Relaxed structures from a DFT study of atomic H adsorbed on Si-terminated C54-TiSi2(111) precovered with 15.4 Si per nm²

They can include metastable forms and reference structures, such as a clean host or a free molecule. Learned potentials proposed many of the starting structures, and made any amorphous part.

A slab (Si92Ti32), relaxed in rev-vdW-DF2 with the first 40 atoms held:
124
Lattice="13.9682 0 0 -5.9337 13.0041 0 0 0 22.5" pbc="T T F"
Si 10.981 0.555 6
Si 1.509 2.181 6
Si 6.006 3.806 6
Si 10.502 5.432 6
Si 1.03 7.057 6
Si 5.526 8.683 6
Si -3.946 10.308 6
Si 0.551 11.934 6
Si 8.08 1.548 6.934
Si -1.392 3.174 6.934
Si 3.104 4.799 6.934
Si 7.601 6.425 6.934
Si -1.871 8.05 6.934
Si 2.625 9.676 6.934
Si 7.122 11.301 6.934
Si -2.35 12.927 6.934
Ti 13.449 0.798 7.256
Ti 3.977 2.423 7.256
Ti 8.473 4.049 7.256
Ti -0.999 5.674 7.256
Ti 3.498 7.3 7.256
Ti 7.994 8.925 7.256
Ti -1.478 10.551 7.256
Ti 3.019 12.176 7.256
Ti 6.051 0.165 8.19
Ti 10.548 1.791 8.19
Ti 1.076 3.416 8.19
Ti 5.572 5.042 8.19
Ti 10.068 6.667 8.19
Ti 0.597 8.293 8.19
Ti 5.093 9.918 8.19
Ti -4.379 11.544 8.19
Si 1.948 1.04 8.512
Si 6.445 2.666 8.512
Si 10.941 4.291 8.512
Si 1.469 5.917 8.512
Si 5.965 7.542 8.512
Si -3.506 9.168 8.512
Si 0.99 10.793 8.512
Si 5.486 12.419 8.512
Si 8.515 0.433 9.43
Si 13.014 2.071 9.419
Si 3.549 3.674 9.414
Si 8.03 5.305 9.437
Si -1.444 6.941 9.431
Si 3.038 8.57 9.437
Si 7.534 10.182 9.424
Si -1.934 11.82 9.431
Si 4.317 1.289 9.691
Si 8.824 2.918 9.691
Si -0.655 4.561 9.692
Si 3.844 6.158 9.716
Si 8.333 7.789 9.706
Si -1.145 9.436 9.691
Si 3.356 11.06 9.717
Si 7.861 12.669 9.689
Si 1.446 2.253 10.638
Si 5.915 3.871 10.632
Si 0.962 7.136 10.645
Si 5.432 8.729 10.633
Si -4.035 10.374 10.647
Si 10.951 0.622 10.67
Si 10.457 5.467 10.689
Si 0.491 11.994 10.654
Ti 6.807 1.499 10.99
Ti 1.872 4.743 10.961
Ti 6.32 6.357 11.022
Ti -3.159 7.984 11.01
Ti 5.836 11.218 11.037
Ti -3.634 12.879 11.041
Ti 11.364 3.114 11.052
Ti 1.353 9.648 11.067
Ti 13.392 0.902 11.874
Ti 3.862 2.465 11.905
Ti 8.38 4.106 11.911
Ti 3.356 7.392 11.925
Ti -1.63 10.65 11.931
Ti -1.045 5.794 11.951
Ti 7.915 8.951 11.961
Ti 2.967 12.283 11.98
Si 4.795 0.137 12.131
Si 9.276 1.8 12.136
Si -0.095 3.454 12.107
Si -0.712 8.334 12.124
Si 8.242 11.497 12.136
Si 8.756 6.601 12.168
Si 3.799 9.924 12.168
Si 4.307 5.022 12.259
Si 6.2 2.799 13.143
Si 1.451 5.97 13.107
Si -3.545 9.29 13.12
Si 5.923 7.625 13.209
Si 2.057 1.107 13.346
Si 11.285 4.365 13.309
Si 5.76 12.499 13.291
Si 7.108 0.462 13.367
Si 2.24 3.657 13.425
Si 6.604 5.194 13.41
Si 6.108 10.064 13.437
Si 1.106 10.954 13.373
Si 11.696 1.968 13.468
Si -2.757 7 13.489
Si 1.559 8.522 13.469
Si -3.426 11.772 13.486
Si 0.183 2.263 14.197
Si 9.684 0.708 14.364
Si 4.416 1.338 14.38
Si 8.443 2.824 14.415
Si 9.235 5.018 14.352
Si 3.85 8.711 14.415
Si 8.521 10.4 14.406
Si -0.965 11.823 14.38
Si 3.897 6.322 14.483
Si -0.423 7.578 14.539
Si 8.259 7.941 14.497
Si 3.432 11.254 14.549
Si -0.397 5.19 14.6
Si -1.778 9.537 14.675
Si 2.012 4.958 15.385
Si 6.267 6.423 15.395
Si 5.863 11.385 15.415
Si 6.655 1.534 15.454
Si 12.362 3.248 15.582
Si 10.083 6.838 15.625

A slab (Si92Ti32), relaxed in rev-vdW-DF2 with the first 40 atoms held:
124
Lattice="13.9682 0 0 -5.9337 13.0041 0 0 0 22.5" pbc="T T F"
Si 10.981 0.555 6
Si 1.509 2.181 6
Si 6.006 3.806 6
Si 10.502 5.432 6
Si 1.03 7.057 6
Si 5.526 8.683 6
Si -3.946 10.308 6
Si 0.551 11.934 6
Si 8.08 1.548 6.934
Si -1.392 3.174 6.934
Si 3.104 4.799 6.934
Si 7.601 6.425 6.934
Si -1.871 8.05 6.934
Si 2.625 9.676 6.934
Si 7.122 11.301 6.934
Si -2.35 12.927 6.934
Ti 13.449 0.798 7.256
Ti 3.977 2.423 7.256
Ti 8.473 4.049 7.256
Ti -0.999 5.674 7.256
Ti 3.498 7.3 7.256
Ti 7.994 8.925 7.256
Ti -1.478 10.551 7.256
Ti 3.019 12.176 7.256
Ti 6.051 0.165 8.19
Ti 10.548 1.791 8.19
Ti 1.076 3.416 8.19
Ti 5.572 5.042 8.19
Ti 10.068 6.667 8.19
Ti 0.597 8.293 8.19
Ti 5.093 9.918 8.19
Ti -4.379 11.544 8.19
Si 1.948 1.04 8.512
Si 6.445 2.666 8.512
Si 10.941 4.291 8.512
Si 1.469 5.917 8.512
Si 5.965 7.542 8.512
Si -3.506 9.168 8.512
Si 0.99 10.793 8.512
Si 5.486 12.419 8.512
Si 8.505 0.444 9.411
Si 13.004 2.06 9.421
Si 3.506 3.695 9.439
Si 8.03 5.317 9.413
Si -1.43 6.935 9.427
Si 3.054 8.575 9.411
Si 7.556 10.188 9.429
Si -1.93 11.804 9.433
Si 4.303 1.286 9.722
Si 8.798 2.931 9.678
Si -0.66 4.548 9.693
Si 3.84 6.191 9.682
Si 8.339 7.795 9.709
Si -1.141 9.421 9.684
Si 3.348 11.072 9.68
Si 7.854 12.676 9.715
Si 5.932 3.875 10.62
Si 0.994 7.117 10.644
Si 5.465 8.744 10.628
Si -4.029 10.349 10.64
Si 10.917 0.623 10.655
Si 1.437 2.237 10.664
Si 10.441 5.483 10.676
Si 0.546 12.004 10.778
Ti 6.77 1.499 10.93
Ti 11.283 3.106 10.986
Ti 6.335 6.363 10.981
Ti -3.13 7.962 11.015
Ti 1.354 9.625 10.977
Ti 5.85 11.228 11.002
Ti 1.83 4.737 11.096
Ti -3.621 12.844 11.051
Ti 8.358 4.121 11.948
Ti -1.028 5.773 11.936
Ti 3.422 7.412 11.913
Ti -1.591 10.58 11.922
Ti 3.009 12.301 11.939
Ti 13.322 0.889 11.967
Ti 3.887 2.466 12.003
Si 4.302 5.05 12.043
Ti 7.893 8.993 11.955
Si 3.811 9.93 12.05
Si 4.768 0.095 12.136
Si 9.178 1.767 12.076
Si -0.243 3.387 12.114
Si -0.642 8.289 12.135
Si 8.78 6.645 12.178
Si 8.29 11.546 12.173
Si 6.458 2.662 13.119
Si 5.908 7.616 13.136
Si 1.895 1.092 13.242
Si 10.995 4.382 13.159
Si -3.583 9.173 13.17
Si 1.225 11.032 13.197
Si 5.479 12.476 13.194
Si 1.718 6.054 13.331
Si 6.554 5.225 13.354
Si 1.647 8.661 13.402
Si 6.076 10.086 13.409
Si -3.334 11.64 13.446
Si 11.558 2.105 13.525
Si 2.057 3.585 13.538
Si -2.682 6.805 13.478
Si 4.496 3.97 14.259
Si -0.708 11.631 14.348
Si 9.538 1.08 14.364
Si -0.132 2.365 14.39
Si 9.117 5.273 14.393
Si -0.199 7.209 14.361
Si 3.852 9.136 14.419
Si 8.42 10.349 14.419
Si 4.461 0.906 14.539
Si 8.36 7.899 14.497
Si -1.457 9.385 14.516
Si 7.865 12.934 14.512
Si 4.021 6.743 14.558
Si 3.468 11.731 14.561
Si 8.208 3.03 14.757
Si 6.417 6.512 15.36
Si -3.312 7.954 15.446
Si 6.023 11.454 15.442
Si -3.629 12.926 15.398
Si 2.538 5.05 15.544
Si 5.914 2.541 15.592

A slab (Si92Ti32), relaxed in rev-vdW-DF2 with the first 40 atoms held:
124
Lattice="13.9682 0 0 -5.9337 13.0041 0 0 0 22.5" pbc="T T F"
Si 10.981 0.555 6
Si 1.509 2.181 6
Si 6.006 3.806 6
Si 10.502 5.432 6
Si 1.03 7.057 6
Si 5.526 8.683 6
Si -3.946 10.308 6
Si 0.551 11.934 6
Si 8.08 1.548 6.934
Si -1.392 3.174 6.934
Si 3.104 4.799 6.934
Si 7.601 6.425 6.934
Si -1.871 8.05 6.934
Si 2.625 9.676 6.934
Si 7.122 11.301 6.934
Si -2.35 12.927 6.934
Ti 13.449 0.798 7.256
Ti 3.977 2.423 7.256
Ti 8.473 4.049 7.256
Ti -0.999 5.674 7.256
Ti 3.498 7.3 7.256
Ti 7.994 8.925 7.256
Ti -1.478 10.551 7.256
Ti 3.019 12.176 7.256
Ti 6.051 0.165 8.19
Ti 10.548 1.791 8.19
Ti 1.076 3.416 8.19
Ti 5.572 5.042 8.19
Ti 10.068 6.667 8.19
Ti 0.597 8.293 8.19
Ti 5.093 9.918 8.19
Ti -4.379 11.544 8.19
Si 1.948 1.04 8.512
Si 6.445 2.666 8.512
Si 10.941 4.291 8.512
Si 1.469 5.917 8.512
Si 5.965 7.542 8.512
Si -3.506 9.168 8.512
Si 0.99 10.793 8.512
Si 5.486 12.419 8.512
Si 8.517 0.436 9.427
Si 13.012 2.066 9.431
Si 3.527 3.683 9.421
Si 8.028 5.308 9.425
Si -1.438 6.94 9.433
Si 3.031 8.563 9.437
Si 7.546 10.177 9.431
Si -1.915 11.82 9.418
Si 4.322 1.29 9.688
Si 8.818 2.926 9.68
Si -0.668 4.573 9.726
Si 3.852 6.159 9.732
Si 8.334 7.775 9.7
Si -1.136 9.432 9.679
Si 3.368 11.055 9.71
Si 7.849 12.676 9.702
Si 1.416 2.256 10.639
Si 5.916 3.874 10.612
Si -4.023 10.392 10.593
Si 10.938 0.617 10.656
Si 10.411 5.483 10.713
Si 0.96 7.139 10.656
Si 5.452 8.714 10.661
Si 0.512 11.994 10.687
Ti 6.798 1.502 10.982
Ti 11.341 3.134 11.024
Ti 1.848 4.73 11.016
Ti 6.336 6.353 11.031
Ti -3.167 7.981 10.977
Ti -3.614 12.886 11.013
Ti 1.386 9.656 11.079
Ti 5.874 11.2 11.055
Ti 13.323 0.888 11.945
Ti 3.867 2.451 11.904
Ti 8.37 4.113 11.909
Ti 3.354 7.361 11.946
Ti 7.906 9.026 11.884
Ti -1.604 10.659 11.885
Ti -1.101 5.828 12.02
Ti 3.013 12.286 11.958
Si 9.289 1.815 12.106
Si -0.676 8.354 12.123
Si 3.853 9.864 12.138
Si 8.324 11.575 12.124
Si 4.789 0.123 12.166
Si -0.158 3.445 12.168
Si 4.276 5.006 12.216
Si 8.729 6.629 12.243
Si -3.541 9.33 12.992
Si 6.214 2.789 13.108
Si 1.838 1.197 13.191
Si 1.4 5.931 13.2
Si 5.5 12.429 13.247
Si 7.221 0.509 13.341
Si 11.074 4.414 13.287
Si 6.269 7.592 13.342
Si 6.506 5.152 13.402
Si -3.38 11.767 13.389
Si 11.63 2.081 13.48
Si 2.377 3.647 13.507
Si -2.956 7.03 13.508
Si 1.592 8.549 13.486
Si 6.211 10.016 13.546
Si 1.462 10.99 13.542
Si 3.968 8.665 14.34
Si 8.668 10.251 14.32
Si 4.295 1.373 14.382
Si -0.029 2.329 14.428
Si 9.15 5.335 14.419
Si 3.941 6.257 14.435
Si -0.665 11.91 14.366
Si 9.663 1.102 14.475
Si 8.333 3.078 14.459
Si -0.438 7.547 14.458
Si -1.577 9.706 14.472
Si 7.867 12.862 14.53
Si -0.447 5.135 14.706
Si 3.583 11.764 14.77
Si 2.349 0.023 15.383
Si 6.574 1.585 15.405
Si 6.252 6.332 15.427
Si -3.541 8.685 15.423
Si 2.048 4.96 15.451
Si 5.973 11.377 15.51

A slab (Si92Ti32), relaxed in rev-vdW-DF2 with the first 40 atoms held:
124
Lattice="13.9682 0 0 -5.9337 13.0041 0 0 0 22.5" pbc="T T F"
Si 10.981 0.555 6
Si 1.509 2.181 6
Si 6.006 3.806 6
Si 10.502 5.432 6
Si 1.03 7.057 6
Si 5.526 8.683 6
Si -3.946 10.308 6
Si 0.551 11.934 6
Si 8.08 1.548 6.934
Si -1.392 3.174 6.934
Si 3.104 4.799 6.934
Si 7.601 6.425 6.934
Si -1.871 8.05 6.934
Si 2.625 9.676 6.934
Si 7.122 11.301 6.934
Si -2.35 12.927 6.934
Ti 13.449 0.798 7.256
Ti 3.977 2.423 7.256
Ti 8.473 4.049 7.256
Ti -0.999 5.674 7.256
Ti 3.498 7.3 7.256
Ti 7.994 8.925 7.256
Ti -1.478 10.551 7.256
Ti 3.019 12.176 7.256
Ti 6.051 0.165 8.19
Ti 10.548 1.791 8.19
Ti 1.076 3.416 8.19
Ti 5.572 5.042 8.19
Ti 10.068 6.667 8.19
Ti 0.597 8.293 8.19
Ti 5.093 9.918 8.19
Ti -4.379 11.544 8.19
Si 1.948 1.04 8.512
Si 6.445 2.666 8.512
Si 10.941 4.291 8.512
Si 1.469 5.917 8.512
Si 5.965 7.542 8.512
Si -3.506 9.168 8.512
Si 0.99 10.793 8.512
Si 5.486 12.419 8.512
Si 8.484 0.453 9.434
Si 12.992 2.059 9.415
Si 3.505 3.674 9.429
Si 8.029 5.335 9.406
Si -1.419 6.936 9.428
Si 3.063 8.566 9.424
Si 7.561 10.198 9.421
Si -1.911 11.799 9.443
Si 4.319 1.273 9.729
Si 8.791 2.951 9.687
Si -0.671 4.548 9.682
Si 3.842 6.169 9.678
Si 8.344 7.811 9.692
Si -1.118 9.418 9.707
Si 3.352 11.069 9.703
Si 7.851 12.682 9.7
Si 10.89 0.63 10.646
Si 1.404 2.221 10.639
Si 5.936 3.86 10.632
Si 5.485 8.752 10.628
Si -4.001 10.354 10.645
Si 10.437 5.506 10.65
Si 1.018 7.118 10.658
Si 0.501 11.975 10.724
Ti 11.274 3.127 10.971
Ti 1.804 4.712 11.05
Ti 6.345 6.37 10.989
Ti -3.091 7.972 11.034
Ti 5.863 11.252 10.994
Ti -3.623 12.845 11.015
Ti 6.768 1.496 11.05
Ti 1.419 9.621 11.052
Ti 13.278 0.889 11.94
Ti -1.044 5.763 11.936
Ti 3.496 7.352 11.908
Ti 7.936 9.046 11.906
Ti 3.827 2.44 11.964
Ti 8.287 4.19 11.953
Si 4.252 4.964 12.048
Ti -1.545 10.584 11.961
Ti 2.959 12.3 11.968
Si 9.224 1.845 12.085
Si -0.275 3.373 12.083
Si 8.814 6.698 12.131
Si 3.879 9.9 12.11
Si 4.735 0.101 12.234
Si -0.595 8.278 12.196
Si 8.318 11.576 12.151
Si 10.831 4.412 13.12
Si 6.111 7.743 13.12
Si 1.798 1.049 13.174
Si 6.384 2.872 13.183
Si -3.539 9.166 13.211
Si 5.425 12.518 13.178
Si 1.726 5.969 13.275
Si 6.156 10.181 13.36
Si 1.465 10.864 13.438
Si -3.286 11.655 13.441
Si 7.152 0.524 13.49
Si 11.553 2.163 13.483
Si 1.979 3.537 13.463
Si 6.477 5.415 13.518
Si -2.688 6.781 13.5
Si 1.784 8.486 13.462
Si 4.228 6.151 14.348
Si 9.549 1.124 14.44
Si -0.164 2.391 14.385
Si 4.324 3.489 14.428
Si 8.947 5.362 14.396
Si -0.174 7.053 14.353
Si 4.209 8.671 14.39
Si 8.502 10.394 14.376
Si -0.619 11.392 14.41
Si 8.382 7.944 14.479
Si 7.839 12.958 14.484
Si 4.121 1.166 14.613
Si -1.35 9.195 14.594
Si 8.19 3.063 14.693
Si 3.578 11.777 14.744
Si 6.036 11.4 15.441
Si -3.755 12.896 15.392
Si 2.533 4.838 15.52
Si -3.271 7.94 15.463
Si 6.088 0.26 15.651

A slab (HSi92Ti32), relaxed in rev-vdW-DF2 with the first 40 atoms held:
125
Lattice="13.9682 0 0 -5.9337 13.0041 0 0 0 25" pbc="T T F"
Si 10.981 0.555 6
Si 1.509 2.181 6
Si 6.006 3.806 6
Si 10.502 5.432 6
Si 1.03 7.057 6
Si 5.526 8.683 6
Si -3.946 10.308 6
Si 0.551 11.934 6
Si 8.08 1.548 6.934
Si -1.392 3.174 6.934
Si 3.104 4.799 6.934
Si 7.601 6.425 6.934
Si -1.871 8.05 6.934
Si 2.625 9.676 6.934
Si 7.122 11.301 6.934
Si -2.35 12.927 6.934
Ti 13.449 0.798 7.256
Ti 3.977 2.423 7.256
Ti 8.473 4.049 7.256
Ti -0.999 5.674 7.256
Ti 3.498 7.3 7.256
Ti 7.994 8.925 7.256
Ti -1.478 10.551 7.256
Ti 3.019 12.176 7.256
Ti 6.051 0.165 8.19
Ti 10.548 1.791 8.19
Ti 1.076 3.416 8.19
Ti 5.572 5.042 8.19
Ti 10.068 6.667 8.19
Ti 0.597 8.293 8.19
Ti 5.093 9.918 8.19
Ti -4.379 11.544 8.19
Si 1.948 1.04 8.512
Si 6.445 2.666 8.512
Si 10.941 4.291 8.512
Si 1.469 5.917 8.512
Si 5.965 7.542 8.512
Si -3.506 9.168 8.512
Si 0.99 10.793 8.512
Si 5.486 12.419 8.512
Si 8.502 0.442 9.406
Si 12.997 2.06 9.42
Si 3.514 3.694 9.434
Si 8.034 5.319 9.411
Si -1.428 6.934 9.43
Si 3.054 8.572 9.406
Si 7.566 10.188 9.43
Si -1.935 11.806 9.45
Si 4.31 1.281 9.728
Si 8.799 2.932 9.674
Si -0.66 4.544 9.702
Si 3.841 6.191 9.674
Si 8.34 7.797 9.709
Si -1.142 9.425 9.694
Si 3.34 11.071 9.671
Si 7.849 12.682 9.706
Si 10.902 0.622 10.646
Si 5.942 3.88 10.611
Si 0.996 7.116 10.639
Si 5.47 8.741 10.623
Si -4.02 10.359 10.643
Si 1.431 2.243 10.653
Si 10.442 5.487 10.673
Si 0.516 12.002 10.807
Ti 6.769 1.495 10.923
Ti 11.279 3.104 10.983
Ti 6.343 6.369 10.982
Ti -3.123 7.965 11.026
Ti 1.359 9.622 10.974
Ti 5.838 11.222 10.977
Ti 1.833 4.736 11.083
Ti -3.614 12.862 11.111
Ti 8.375 4.135 11.938
Ti -1.023 5.771 11.943
Ti 3.431 7.407 11.905
Ti 2.992 12.3 11.922
Ti 13.301 0.887 11.969
Ti 3.877 2.486 11.972
Si 4.312 5.06 12.03
Ti 7.905 9.005 11.96
Si 3.813 9.925 12.032
Ti -1.596 10.582 11.951
Si 9.163 1.768 12.079
Si -0.247 3.387 12.129
Si -0.638 8.288 12.141
Si 4.782 0.11 12.23
Si 8.788 6.655 12.177
Si 8.278 11.55 12.163
Si 6.468 2.686 13.076
Si 5.924 7.627 13.135
Si 1.76 1.206 13.225
Si 10.988 4.39 13.153
Si -3.572 9.158 13.19
Si 1.289 10.976 13.199
Si 5.407 12.448 13.155
Si 6.565 5.234 13.348
Si 1.725 6.049 13.301
Si 1.648 8.617 13.386
Si 6.074 10.088 13.386
Si 11.562 2.123 13.517
Si 2.107 3.622 13.513
Si -2.671 6.797 13.485
Si -3.385 11.612 13.466
Si 4.53 3.936 14.239
Si 9.563 1.075 14.365
Si 9.118 5.303 14.397
Si -0.182 7.173 14.364
Si 3.853 9.07 14.373
Si 8.455 10.437 14.423
Si -0.594 11.503 14.389
Si 7.539 12.852 14.431
Si -0.152 2.309 14.479
Si 4.036 6.688 14.531
Si 8.358 7.969 14.494
Si 4.846 0.786 14.621
Si -1.443 9.323 14.555
Si 3.431 11.728 14.564
Si 8.264 3.049 14.658
Si 2.629 0.197 15.16
Si 6.432 6.528 15.356
Si 5.835 11.354 15.444
Si 2.544 5.013 15.529
Si -3.322 7.938 15.455
Si 6.03 2.61 15.619
H -3.825 12.965 16.543

A slab (HSi92Ti32), relaxed in rev-vdW-DF2 with the first 40 atoms held:
125
Lattice="13.9682 0 0 -5.9337 13.0041 0 0 0 25" pbc="T T F"
Si 10.981 0.555 6
Si 1.509 2.181 6
Si 6.006 3.806 6
Si 10.502 5.432 6
Si 1.03 7.057 6
Si 5.526 8.683 6
Si -3.946 10.308 6
Si 0.551 11.934 6
Si 8.08 1.548 6.934
Si -1.392 3.174 6.934
Si 3.104 4.799 6.934
Si 7.601 6.425 6.934
Si -1.871 8.05 6.934
Si 2.625 9.676 6.934
Si 7.122 11.301 6.934
Si -2.35 12.927 6.934
Ti 13.449 0.798 7.256
Ti 3.977 2.423 7.256
Ti 8.473 4.049 7.256
Ti -0.999 5.674 7.256
Ti 3.498 7.3 7.256
Ti 7.994 8.925 7.256
Ti -1.478 10.551 7.256
Ti 3.019 12.176 7.256
Ti 6.051 0.165 8.19
Ti 10.548 1.791 8.19
Ti 1.076 3.416 8.19
Ti 5.572 5.042 8.19
Ti 10.068 6.667 8.19
Ti 0.597 8.293 8.19
Ti 5.093 9.918 8.19
Ti -4.379 11.544 8.19
Si 1.948 1.04 8.512
Si 6.445 2.666 8.512
Si 10.941 4.291 8.512
Si 1.469 5.917 8.512
Si 5.965 7.542 8.512
Si -3.506 9.168 8.512
Si 0.99 10.793 8.512
Si 5.486 12.419 8.512
Si 8.502 0.456 9.405
Si 12.999 2.065 9.414
Si 3.515 3.695 9.44
Si 8.023 5.327 9.425
Si -1.423 6.931 9.424
Si 3.05 8.575 9.408
Si 7.554 10.188 9.424
Si -1.925 11.802 9.428
Si 4.302 1.285 9.72
Si 8.799 2.942 9.69
Si -0.657 4.553 9.688
Si 3.845 6.2 9.681
Si 8.346 7.797 9.723
Si -1.142 9.42 9.679
Si 3.339 11.081 9.664
Si 7.846 12.684 9.703
Si 5.949 3.877 10.638
Si 0.99 7.127 10.634
Si 5.48 8.739 10.637
Si -4.028 10.347 10.631
Si 10.906 0.63 10.656
Si 1.448 2.233 10.663
Si 10.438 5.486 10.675
Si 0.546 12 10.763
Ti 6.769 1.496 10.94
Ti 11.283 3.108 10.988
Ti 6.336 6.368 11.03
Ti -3.12 7.962 10.995
Ti 1.359 9.621 10.978
Ti 5.848 11.243 10.976
Ti -3.621 12.832 11.04
Ti 1.832 4.746 11.098
Ti -1.007 5.778 11.937
Ti 3.404 7.391 11.913
Ti -1.588 10.583 11.91
Ti 3.006 12.302 11.935
Ti 13.312 0.892 11.958
Ti 3.9 2.443 12.028
Ti 8.355 4.147 11.989
Si 4.29 5.006 12.016
Ti 7.87 8.989 11.972
Si 3.82 9.922 11.98
Si 4.768 0.081 12.125
Si 9.167 1.773 12.078
Si -0.258 3.384 12.079
Si -0.643 8.298 12.131
Si 8.289 11.545 12.13
Si 8.82 6.669 12.207
Si -3.561 9.173 13.129
Si 1.903 1.055 13.21
Si 6.542 2.604 13.156
Si 10.992 4.4 13.15
Si 5.87 7.609 13.19
Si 1.221 11.014 13.18
Si 5.483 12.507 13.177
Si 1.632 6.044 13.337
Si 6.54 5.239 13.422
Si -2.686 6.812 13.443
Si 1.689 8.642 13.427
Si 6.059 10.14 13.372
Si -3.366 11.616 13.434
Si 11.567 2.132 13.528
Si 2.008 3.527 13.465
Si 4.54 3.967 14.245
Si -0.696 11.619 14.337
Si 9.518 1.209 14.401
Si -0.133 2.47 14.384
Si 9.156 5.289 14.426
Si -0.221 7.255 14.363
Si 3.813 9.455 14.394
Si 8.381 10.438 14.394
Si 13.836 0.051 14.518
Si 4.43 0.868 14.531
Si 8.446 8.037 14.467
Si -1.472 9.402 14.504
Si 3.479 11.879 14.547
Si 8.162 3.089 14.919
Si 3.073 5.616 15.165
Si 4.586 7.424 15.242
Si -3.277 7.946 15.428
Si 6.121 11.521 15.427
Si -3.63 12.902 15.39
Si 6.817 6.548 15.496
Si 5.859 2.482 15.583
H 2.508 5.218 16.499

A slab (HSi92Ti32), relaxed in rev-vdW-DF2 with the first 40 atoms held:
125
Lattice="13.9682 0 0 -5.9337 13.0041 0 0 0 25" pbc="T T F"
Si 10.981 0.555 6
Si 1.509 2.181 6
Si 6.006 3.806 6
Si 10.502 5.432 6
Si 1.03 7.057 6
Si 5.526 8.683 6
Si -3.946 10.308 6
Si 0.551 11.934 6
Si 8.08 1.548 6.934
Si -1.392 3.174 6.934
Si 3.104 4.799 6.934
Si 7.601 6.425 6.934
Si -1.871 8.05 6.934
Si 2.625 9.676 6.934
Si 7.122 11.301 6.934
Si -2.35 12.927 6.934
Ti 13.449 0.798 7.256
Ti 3.977 2.423 7.256
Ti 8.473 4.049 7.256
Ti -0.999 5.674 7.256
Ti 3.498 7.3 7.256
Ti 7.994 8.925 7.256
Ti -1.478 10.551 7.256
Ti 3.019 12.176 7.256
Ti 6.051 0.165 8.19
Ti 10.548 1.791 8.19
Ti 1.076 3.416 8.19
Ti 5.572 5.042 8.19
Ti 10.068 6.667 8.19
Ti 0.597 8.293 8.19
Ti 5.093 9.918 8.19
Ti -4.379 11.544 8.19
Si 1.948 1.04 8.512
Si 6.445 2.666 8.512
Si 10.941 4.291 8.512
Si 1.469 5.917 8.512
Si 5.965 7.542 8.512
Si -3.506 9.168 8.512
Si 0.99 10.793 8.512
Si 5.486 12.419 8.512
Si 8.502 0.434 9.401
Si 12.988 2.055 9.437
Si 3.508 3.685 9.433
Si 8.027 5.323 9.414
Si -1.415 6.928 9.43
Si 3.045 8.575 9.417
Si 7.571 10.188 9.429
Si -1.913 11.81 9.44
Si 4.311 1.293 9.725
Si 8.793 2.936 9.678
Si -0.673 4.543 9.715
Si 3.834 6.19 9.662
Si 8.341 7.792 9.685
Si -1.128 9.424 9.692
Si 3.366 11.056 9.685
Si 7.853 12.664 9.742
Si 5.966 3.872 10.629
Si 0.978 7.136 10.633
Si 5.481 8.734 10.632
Si -4.04 10.386 10.634
Si 10.893 0.615 10.662
Si 1.395 2.239 10.658
Si 10.429 5.497 10.684
Si 0.539 11.981 10.754
Ti 6.779 1.495 10.922
Ti 11.252 3.116 10.999
Ti 6.341 6.363 11.017
Ti -3.107 7.985 10.976
Ti 5.857 11.22 10.987
Ti -3.605 12.888 11.047
Ti 1.792 4.72 11.052
Ti 1.431 9.638 11.091
Ti 3.416 7.366 11.893
Ti 7.941 9.039 11.888
Ti -1.613 10.616 11.9
Ti 2.964 12.254 11.893
Ti 13.278 0.895 11.986
Ti 3.892 2.451 12.014
Ti 8.347 4.148 11.957
Si 4.248 5.016 11.977
Ti -1.067 5.816 11.96
Si 9.158 1.749 12.052
Si -0.288 3.413 12.138
Si 8.833 6.68 12.147
Si 3.899 9.875 12.129
Si 4.847 0.094 12.156
Si -0.606 8.341 12.198
Si 8.35 11.586 12.286
Si 6.533 2.605 13.13
Si -3.589 9.252 13.066
Si 5.369 12.476 13.093
Si 1.798 1.155 13.215
Si 1.538 5.988 13.245
Si 6.099 7.699 13.17
Si 11.127 4.407 13.25
Si 6.503 5.272 13.408
Si -2.855 6.899 13.44
Si 6.35 10.201 13.428
Si -3.316 11.787 13.374
Si 11.522 2.099 13.522
Si 2.081 3.579 13.488
Si 1.692 8.527 13.475
Si 1.663 10.899 13.596
Si 4.527 3.942 14.248
Si -0.45 11.589 14.239
Si 9.14 5.354 14.283
Si 3.801 6.336 14.263
Si 9.46 1.246 14.376
Si -0.23 7.208 14.443
Si 4.216 8.707 14.42
Si -1.415 9.468 14.385
Si -0.153 2.287 14.461
Si 7.433 12.9 14.511
Si 4.698 0.756 14.577
Si 8.557 9.002 14.607
Si 3.546 11.943 14.664
Si 8.152 3.167 14.855
Si 7.47 6.875 15.107
Si -4.862 11.354 15.145
Si 2.488 0.291 15.392
Si -3.178 8.182 15.438
Si 2.305 4.941 15.503
Si 5.775 11.311 15.474
Si 5.902 2.546 15.633
H 6.869 6.595 16.457
